Relaxed surfaces of CrMo3 (P4/nmm)

Miller indices refer to the conventional cell with roughly a = 3.1 Å, c = 12.2 Å. A slab's termination, or an adsorbate's site, needn't be the most stable one. Unless it was free, the lattice is the bulk crystal's, which may come from another functional.

A (001) slab (2 Cr and 6 Mo atoms), relaxed in r2SCAN:
8
Lattice="3.1189 0 0 0 3.1189 0 0 0 25.4751" pbc="T T F"
Cr 2.339 2.339 7.322
Mo 0.78 0.78 8.794
Mo 2.339 2.339 10.356
Mo 0.78 0.78 11.956
Mo 2.339 2.339 13.519
Mo 0.78 0.78 15.119
Mo 2.339 2.339 16.681
Cr 0.78 0.78 18.153

A (110) slab (10 Cr and 30 Mo atoms), relaxed in r2SCAN:
40
Lattice="4.4108 0 0 0 12.3931 0 0 0 23.4016" pbc="T T F"
Mo 2.205 5.429 7.328
Mo 0 6.963 7.328
Mo 2.205 2.301 7.353
Mo 0 3.811 7.362
Mo 2.205 8.581 7.362
Mo 0 10.092 7.353
Cr 0 0.724 7.452
Cr 2.205 11.669 7.452
Cr 2.205 0.772 9.548
Mo 0 2.278 9.509
Mo 2.205 3.822 9.466
Mo 0 5.416 9.452
Mo 2.205 6.977 9.452
Mo 0 8.572 9.466
Mo 2.205 10.116 9.509
Cr 0 11.622 9.548
Cr 0 0.742 11.701
Mo 2.205 2.277 11.701
Mo 0 3.808 11.701
Mo 2.205 5.429 11.701
Mo 0 6.964 11.701
Mo 2.205 8.585 11.701
Mo 0 10.117 11.701
Cr 2.205 11.651 11.701
Cr 2.205 0.772 13.854
Mo 0 2.278 13.893
Mo 2.205 3.822 13.936
Mo 0 5.416 13.95
Mo 2.205 6.977 13.95
Mo 0 8.572 13.936
Mo 2.205 10.116 13.893
Cr 0 11.622 13.854
Cr 0 0.724 15.949
Cr 2.205 11.669 15.949
Mo 2.205 2.301 16.049
Mo 0 3.811 16.04
Mo 2.205 8.581 16.04
Mo 0 10.092 16.048
Mo 2.205 5.429 16.074
Mo 0 6.963 16.074

A (104) slab (10 Cr and 30 Mo atoms), relaxed in r2SCAN:
40
Lattice="3.1189 0 0 0 17.5849 0 0 0 23.4685" pbc="T T F"
Mo 2.339 0.064 7.341
Mo 0.78 2.17 7.342
Mo 2.339 4.408 7.399
Mo 0.78 6.604 7.405
Mo 2.339 8.812 7.449
Cr 0.78 15.284 7.409
Mo 0.78 10.901 7.469
Cr 2.339 13.062 7.499
Mo 2.339 2.174 9.52
Mo 0.78 4.376 9.524
Mo 2.339 15.314 9.505
Mo 0.78 17.525 9.458
Mo 2.339 6.607 9.574
Mo 0.78 8.788 9.587
Cr 2.339 10.931 9.564
Cr 0.78 13.091 9.552
Mo 0.78 2.144 11.741
Cr 0.78 10.916 11.713
Mo 2.339 13.09 11.688
Mo 0.78 15.298 11.684
Mo 2.339 17.537 11.728
Mo 2.339 4.383 11.785
Mo 0.78 6.591 11.781
Cr 2.339 8.765 11.756
Cr 2.339 6.59 13.917
Cr 0.78 8.75 13.905
Mo 2.339 10.893 13.881
Mo 0.78 13.074 13.894
Mo 2.339 15.305 13.945
Mo 0.78 17.507 13.948
Mo 2.339 2.156 14.01
Mo 0.78 4.367 13.964
Cr 0.78 6.619 15.969
Mo 2.339 8.78 16
Mo 0.78 10.869 16.02
Mo 0.78 2.032 16.128
Cr 2.339 4.396 16.06
Mo 2.339 13.078 16.064
Mo 0.78 15.273 16.07
Mo 2.339 17.511 16.126

A (103) slab (10 Cr and 30 Mo atoms), relaxed in r2SCAN:
40
Lattice="3.1189 0 0 0 15.5286 0 0 0 26.6838" pbc="T T F"
Cr 2.339 7.803 7.588
Mo 0.78 5.647 7.775
Mo 2.339 3.571 8.01
Mo 0.78 1.377 8.272
Mo 2.339 14.718 8.564
Mo 0.78 12.488 8.826
Mo 2.339 10.374 9.114
Cr 0.78 8.117 9.55
Cr 2.339 5.958 9.836
Mo 0.78 3.838 10.134
Mo 2.339 1.673 10.415
Mo 0.78 14.984 10.666
Mo 2.339 12.805 10.984
Mo 0.78 10.592 11.248
Mo 2.339 8.402 11.622
Cr 0.78 6.235 11.957
Cr 2.339 4.114 12.282
Mo 0.78 1.97 12.6
Mo 2.339 15.316 12.91
Mo 0.78 13.103 13.19
Mo 2.339 10.932 13.494
Mo 0.78 8.719 13.774
Mo 2.339 6.536 14.084
Cr 0.78 4.392 14.402
Cr 2.339 2.271 14.727
Mo 0.78 0.104 15.062
Mo 2.339 13.442 15.436
Mo 0.78 11.23 15.7
Mo 2.339 9.051 16.017
Mo 0.78 6.833 16.269
Mo 2.339 4.668 16.55
Cr 0.78 2.548 16.848
Cr 2.339 0.389 17.134
Mo 0.78 13.661 17.57
Mo 2.339 11.546 17.858
Mo 0.78 9.317 18.12
Mo 2.339 7.129 18.412
Mo 0.78 4.935 18.674
Mo 2.339 2.858 18.909
Cr 0.78 0.703 19.097

A (214) slab (18 Cr and 54 Mo atoms), relaxed in r2SCAN:
72
Lattice="6.9741 0 0 2.7896 13.591 0 0 0 24.8107" pbc="T T F"
Mo 2.424 7.612 7.438
Mo 4.51 9.334 7.438
Mo 6.6 11.075 7.433
Mo 8.626 12.751 7.439
Cr 0.924 0.962 7.51
Mo 7.323 5.88 7.5
Cr 3.091 2.536 7.57
Mo 5.244 4.147 7.564
Mo 4.525 6.459 8.541
Mo 6.612 8.191 8.525
Mo 8.693 9.917 8.52
Mo 3.783 11.675 8.531
Mo 2.447 4.818 8.621
Mo 5.893 13.347 8.557
Cr 5.19 1.458 8.688
Cr 7.299 3.146 8.759
Mo 1.79 7.086 9.847
Mo 3.869 8.825 9.814
Mo 5.957 10.524 9.817
Mo 8.019 12.266 9.819
Mo 0.338 0.379 9.874
Cr 2.453 2.075 9.929
Cr 4.575 3.746 9.895
Mo 6.661 5.391 9.882
Mo 4.532 0.951 11.129
Mo 3.854 5.95 11.135
Mo 5.945 7.646 11.123
Mo 8.033 9.385 11.107
Mo 3.152 11.084 11.099
Mo 5.237 12.836 11.089
Cr 6.631 2.63 11.164
Cr 1.765 4.293 11.161
Mo 1.734 1.515 12.392
Cr 3.833 3.19 12.394
Cr 5.931 4.826 12.417
Mo 8.03 6.501 12.419
Mo 3.15 8.201 12.426
Mo 5.233 9.955 12.407
Mo 7.32 11.652 12.404
Mo 9.403 13.406 12.384
Cr 1.025 3.723 13.65
Cr 3.133 5.386 13.647
Mo 3.819 0.37 13.687
Mo 5.91 2.066 13.676
Mo 5.232 7.065 13.682
Mo 7.316 8.771 13.722
Mo 2.428 10.524 13.712
Mo 4.52 12.222 13.704
Mo 3.103 2.625 14.928
Cr 5.189 4.271 14.916
Cr 7.311 5.941 14.882
Mo 2.452 7.637 14.937
Mo 1 0.93 14.964
Mo 4.535 9.341 14.991
Mo 6.597 11.083 14.993
Mo 8.684 12.782 14.997
Cr 2.465 4.87 16.052
Cr 4.574 6.558 16.123
Mo 7.316 3.198 16.19
Mo 5.239 1.557 16.27
Mo 6.66 8.26 16.254
Mo 8.77 9.932 16.28
Mo 3.861 11.69 16.291
Mo 5.941 13.416 16.286
Mo 4.52 3.87 17.246
Cr 6.672 5.48 17.241
Mo 2.441 2.136 17.311
Cr 1.866 7.054 17.301
Mo 0.366 0.404 17.373
Mo 3.928 8.856 17.372
Mo 5.953 10.532 17.378
Mo 8.043 12.273 17.373

A (118) slab (18 Cr and 54 Mo atoms), relaxed in r2SCAN:
72
Lattice="4.4108 0 0 0 21.5609 0 0 0 24.8322" pbc="T T F"
Mo 0 1.306 7.435
Mo 0 20.202 7.426
Mo 0 4.018 7.465
Mo 0 6.728 7.505
Cr 0 17.393 7.492
Mo 0 9.392 7.551
Mo 0 11.966 7.622
Cr 0 14.629 7.566
Mo 2.205 2.202 8.547
Mo 2.205 21.045 8.529
Mo 2.205 4.913 8.564
Mo 2.205 7.62 8.628
Mo 2.205 18.353 8.572
Mo 2.205 10.272 8.687
Cr 2.205 12.866 8.729
Cr 2.205 15.563 8.675
Mo 0 0.457 9.835
Mo 0 3.168 9.849
Mo 0 19.274 9.798
Mo 0 5.878 9.901
Mo 0 8.559 9.932
Cr 0 11.199 9.92
Cr 0 13.814 9.928
Mo 0 16.534 9.869
Mo 2.205 1.327 11.114
Mo 2.205 14.727 11.136
Mo 2.205 17.455 11.1
Mo 2.205 20.187 11.118
Mo 2.205 4.052 11.151
Mo 2.205 6.745 11.169
Cr 2.205 9.398 11.168
Cr 2.205 12.039 11.164
Cr 0 7.606 12.44
Cr 0 10.251 12.392
Mo 0 12.911 12.375
Mo 0 15.624 12.379
Mo 0 18.363 12.421
Mo 0 21.055 12.412
Mo 0 2.232 12.453
Mo 0 4.945 12.458
Mo 2.205 0.402 13.732
Mo 2.205 3.13 13.696
Cr 2.205 5.818 13.668
Cr 2.205 8.459 13.664
Mo 2.205 11.112 13.664
Mo 2.205 13.804 13.682
Mo 2.205 16.53 13.718
Mo 2.205 19.231 13.714
Cr 0 4.043 14.904
Cr 0 6.658 14.913
Mo 0 9.298 14.901
Mo 0 11.979 14.931
Mo 0 1.322 14.963
Mo 0 14.689 14.983
Mo 0 17.399 14.997
Mo 0 20.144 15.035
Cr 2.205 4.991 16.103
Mo 2.205 7.585 16.145
Cr 2.205 2.294 16.157
Mo 2.205 10.236 16.205
Mo 2.205 12.944 16.269
Mo 2.205 15.654 16.285
Mo 2.205 18.372 16.303
Mo 2.205 21.065 16.26
Mo 0 5.89 17.21
Cr 0 0.463 17.34
Cr 0 3.227 17.266
Mo 0 8.465 17.281
Mo 0 11.128 17.328
Mo 0 13.839 17.367
Mo 0 16.551 17.398
Mo 0 19.216 17.406

A (102) slab (8 Cr and 24 Mo atoms), relaxed in r2SCAN:
32
Lattice="3.1189 0 0 0 13.8744 0 0 0 25.0312" pbc="T T F"
Mo 2.339 3.657 7.419
Cr 2.339 10.735 7.62
Mo 0.78 1.708 7.989
Mo 0.78 8.642 8.125
Mo 2.339 6.67 8.701
Mo 2.339 13.506 8.684
Mo 0.78 4.492 9.305
Cr 0.78 11.384 9.5
Mo 2.339 2.379 10.082
Cr 2.339 9.31 10.14
Mo 0.78 0.249 10.724
Mo 0.78 7.281 10.782
Mo 2.339 5.191 11.476
Mo 2.339 12.026 11.492
Mo 0.78 3.075 12.169
Cr 0.78 9.976 12.185
Cr 2.339 7.957 12.846
Mo 2.339 0.984 12.863
Mo 0.78 5.908 13.539
Mo 0.78 12.742 13.555
Mo 2.339 10.651 14.249
Mo 2.339 3.81 14.308
Mo 0.78 1.68 14.95
Cr 0.78 8.623 14.891
Cr 2.339 6.549 15.532
Mo 2.339 13.441 15.727
Mo 0.78 4.428 16.348
Mo 0.78 11.263 16.33
Mo 2.339 9.291 16.907
Mo 2.339 2.351 17.042
Cr 0.78 7.199 17.411
Mo 0.78 0.401 17.612

A (101) slab (8 Cr and 24 Mo atoms), relaxed in r2SCAN:
32
Lattice="3.1189 0 0 0 12.7795 0 0 0 26.2686" pbc="T T F"
Mo 0.78 9.561 7.502
Mo 2.339 4.575 7.786
Cr 0.78 12.465 8.188
Mo 2.339 7.826 8.395
Mo 0.78 2.811 8.738
Cr 2.339 10.68 9.266
Mo 0.78 5.813 9.483
Mo 2.339 0.895 9.904
Mo 0.78 8.84 10.359
Mo 2.339 3.922 10.663
Cr 0.78 11.787 11.096
Mo 2.339 6.964 11.441
Mo 0.78 1.986 11.789
Cr 2.339 9.945 12.224
Mo 0.78 5.05 12.575
Mo 2.339 0.103 12.929
Mo 0.78 8.109 13.34
Mo 2.339 3.163 13.693
Cr 0.78 11.047 14.044
Mo 2.339 6.226 14.48
Mo 0.78 1.248 14.828
Cr 2.339 9.205 15.172
Mo 0.78 4.291 15.605
Mo 2.339 12.152 15.91
Mo 0.78 7.317 16.364
Mo 2.339 2.4 16.786
Cr 0.78 10.311 17.003
Mo 2.339 5.401 17.53
Mo 0.78 0.386 17.874
Cr 2.339 8.528 18.081
Mo 0.78 3.637 18.482
Mo 2.339 11.43 18.766

A (112) slab (10 Cr and 30 Mo atoms), relaxed in r2SCAN:
40
Lattice="4.4108 0 0 0 13.1546 0 0 0 24.4947" pbc="T T F"
Mo 0 3.313 7.47
Mo 2.205 10.016 7.619
Mo 2.205 4.729 7.939
Cr 0 11.33 8.121
Mo 0 6.247 8.404
Cr 2.205 12.724 8.545
Mo 0 1.082 8.881
Mo 2.205 7.733 8.858
Mo 2.205 2.475 9.341
Mo 0 9.132 9.373
Mo 0 3.996 9.849
Cr 2.205 10.559 9.945
Mo 2.205 5.441 10.406
Cr 0 11.975 10.508
Mo 0 6.958 10.925
Mo 2.205 0.26 10.962
Mo 0 1.739 11.423
Mo 2.205 8.419 11.443
Mo 2.205 3.25 11.956
Cr 0 9.86 11.985
Mo 0 4.728 12.539
Cr 2.205 11.273 12.509
Mo 2.205 6.24 13.072
Mo 0 12.714 13.052
Mo 0 7.719 13.533
Mo 2.205 1.02 13.57
Cr 2.205 9.158 13.987
Mo 0 2.537 14.089
Cr 0 10.573 14.55
Mo 2.205 3.982 14.645
Mo 2.205 12.001 15.122
Mo 0 5.503 15.153
Mo 0 0.245 15.636
Mo 2.205 6.896 15.614
Cr 0 8.409 15.95
Mo 2.205 1.731 16.09
Cr 2.205 9.803 16.374
Mo 0 3.249 16.556
Mo 0 11.117 16.875
Mo 2.205 4.666 17.024

A (111) slab (10 Cr and 30 Mo atoms, net moment 0.6 μB), relaxed in r2SCAN with the first 15 atoms held:
40
Lattice="4.4108 0 0 2.2054 12.5878 0 0 0 25.1656" pbc="T T F"
Mo 2.205 4.368 10.806
Mo 4.411 5.902 11.079
Mo 2.205 7.489 11.362
Mo 4.411 9.012 11.633
Cr 2.205 10.498 11.897
Cr 4.411 11.973 12.16
Mo 4.411 0.872 12.424
Mo 2.205 2.394 12.695
Mo 4.411 3.981 12.977
Mo 2.205 5.515 13.25
Mo 4.411 7.103 13.533
Mo 2.205 8.625 13.804
Cr 4.411 10.112 14.068
Cr 2.205 11.586 14.331
Mo 2.205 0.485 14.595
Mo 4.41 9.907 7.558
Cr 2.205 11.286 7.829
Cr 2.205 0.163 7.995
Mo 4.411 1.695 8.165
Mo 2.205 3.19 8.456
Mo 4.411 4.784 8.719
Mo 2.205 6.299 8.965
Mo 4.41 7.906 9.19
Mo 2.206 9.361 9.467
Cr 4.411 10.88 9.774
Cr 2.205 12.386 10.067
Mo 2.205 1.288 10.284
Mo 4.411 2.806 10.515
Mo 4.411 1.989 14.895
Mo 2.205 3.581 15.184
Mo 4.411 5.114 15.466
Mo 2.206 6.705 15.736
Mo 4.411 8.155 15.977
Cr 2.206 9.73 16.109
Cr 4.411 11.195 16.36
Mo 4.411 0.084 16.713
Mo 2.205 1.628 16.978
Mo 4.411 3.142 17.259
Mo 2.205 4.716 17.485
Mo 4.411 6.19 17.714

A (113) slab (12 Cr and 36 Mo atoms, net moment 0.6 μB), relaxed in r2SCAN with the first 19 atoms held:
48
Lattice="4.4108 0 0 2.2054 14.0486 0 0 0 25.9773" pbc="T T F"
Mo 4.411 1.144 10.905
Mo 4.411 6.343 11.181
Mo 4.411 11.367 11.363
Mo 2.205 2.518 11.639
Cr 2.205 7.675 11.892
Mo 2.205 12.731 12.091
Mo 4.411 3.941 12.398
Cr 4.411 8.997 12.598
Mo 2.205 0.105 12.851
Mo 2.205 5.305 13.127
Mo 2.205 10.329 13.309
Mo 4.411 1.48 13.584
Cr 4.411 6.637 13.838
Mo 4.411 11.693 14.037
Mo 2.205 2.902 14.344
Cr 2.205 7.958 14.543
Mo 2.205 13.115 14.796
Mo 4.411 4.266 15.072
Mo 4.411 9.29 15.254
Mo 4.411 8.494 7.628
Mo 4.411 13.466 7.706
Mo 2.205 4.69 7.962
Mo 4.411 0.757 8.317
Cr 2.205 9.717 8.257
Mo 4.411 6.033 8.571
Cr 4.411 11.1 8.863
Mo 2.205 2.227 8.97
Mo 2.205 7.365 9.213
Mo 2.205 12.401 9.412
Mo 4.411 3.533 9.602
Cr 4.411 8.698 9.978
Mo 4.411 13.789 10.146
Mo 2.205 4.977 10.428
Cr 2.205 10.006 10.717
Mo 2.205 0.432 15.564
Cr 2.205 5.617 15.733
Mo 2.205 10.663 16
Mo 4.411 1.869 16.325
Cr 4.411 6.968 16.437
Mo 4.411 12.04 16.805
Mo 2.205 3.149 16.991
Mo 2.205 8.277 17.142
Mo 2.205 13.437 17.411
Cr 4.411 4.632 17.527
Mo 4.411 9.632 17.832
Mo 2.205 0.735 18.028
Cr 2.205 5.902 18.217
Mo 2.205 10.966 18.466

A (203) slab (16 Cr and 48 Mo atoms), relaxed in r2SCAN:
64
Lattice="3.1189 0 0 0 26.4934 0 0 0 26.0214" pbc="T T F"
Mo 2.339 7.073 7.438
Cr 0.78 12.036 7.539
Mo 2.339 16.885 7.755
Mo 2.339 0.047 8.136
Mo 0.78 21.896 8.115
Mo 0.78 5.17 8.165
Cr 2.339 10.093 8.452
Mo 0.78 15.029 8.484
Mo 2.339 20.018 8.762
Cr 0.78 24.705 9.023
Mo 2.339 3.141 9.061
Mo 0.78 8.046 9.217
Mo 2.339 12.968 9.416
Mo 0.78 17.901 9.605
Mo 0.78 1.081 9.934
Cr 2.339 22.74 9.962
Mo 2.339 6.05 10.193
Cr 0.78 10.918 10.346
Mo 2.339 15.874 10.533
Mo 0.78 20.783 10.829
Mo 0.78 4.013 11.041
Mo 2.339 25.565 10.959
Cr 2.339 8.925 11.265
Mo 0.78 13.803 11.41
Mo 2.339 18.79 11.687
Cr 0.78 23.598 11.9
Mo 2.339 2.02 12.013
Mo 0.78 6.98 12.173
Mo 2.339 11.777 12.311
Mo 0.78 16.747 12.576
Cr 2.339 21.652 12.82
Mo 0.78 0.001 12.919
Mo 2.339 4.983 13.102
Cr 0.78 9.825 13.201
Mo 2.339 14.731 13.445
Mo 0.78 19.701 13.71
Mo 2.339 24.498 13.848
Mo 0.78 2.964 14.008
Cr 2.339 7.88 14.121
Mo 0.78 12.687 14.334
Mo 2.339 17.675 14.611
Cr 0.78 22.553 14.756
Mo 2.339 0.972 14.979
Mo 0.78 5.913 15.062
Mo 2.339 10.695 15.191
Mo 0.78 15.603 15.488
Cr 2.339 20.56 15.675
Mo 0.78 25.428 15.827
Mo 2.339 3.904 16.086
Cr 0.78 8.738 16.059
Mo 2.339 13.577 16.416
Mo 0.78 18.509 16.605
Mo 2.339 23.432 16.805
Mo 0.78 1.844 16.96
Cr 2.339 6.773 16.998
Mo 0.78 11.46 17.259
Mo 2.339 16.449 17.537
Cr 0.78 21.385 17.569
Mo 0.78 4.937 17.884
Mo 2.339 9.582 17.905
Mo 2.339 26.308 17.856
Mo 0.78 14.593 18.266
Cr 2.339 19.441 18.482
Mo 0.78 24.405 18.583
